Relaxed structures from a DFT study of the gas-phase abstraction Ru(chd)(CO)3 + Cl → Ru(cyclo[CH2CHCHCHCHCH])(CO)3 + HCl; chd: 1,3-cyclohexadiene

They can include metastable forms and fragments. Learned potentials proposed many of the starting structures.

The reactants' complex (9 C, 1 Cl, 8 H, 3 O and 1 Ru atoms, doublet), relaxed in ωB97X-D3(BJ):
22
pbc="F F F"
Ru 0.711 0.451 -1.414
C 0.711 0.714 0.944
H 1.669 1.218 1.098
C -0.498 1.431 1.355
H -0.456 2.52 1.441
C -1.622 0.755 1.639
H -2.512 1.303 1.965
C -1.744 -0.741 1.56
H -1.934 -1.111 2.584
H -2.658 -0.97 0.99
C -0.548 -1.492 0.928
H -0.871 -1.976 -0.004
H -0.229 -2.306 1.6
C 0.687 -0.645 0.666
H 1.642 -1.18 0.661
C 0.505 1.439 -3.061
O 0.363 1.953 -4.066
C 2.535 0.901 -1.273
O 3.644 1.168 -1.191
C 1.034 -1.285 -2.176
O 1.217 -2.308 -2.641
Cl -1.646 0.162 -1.606
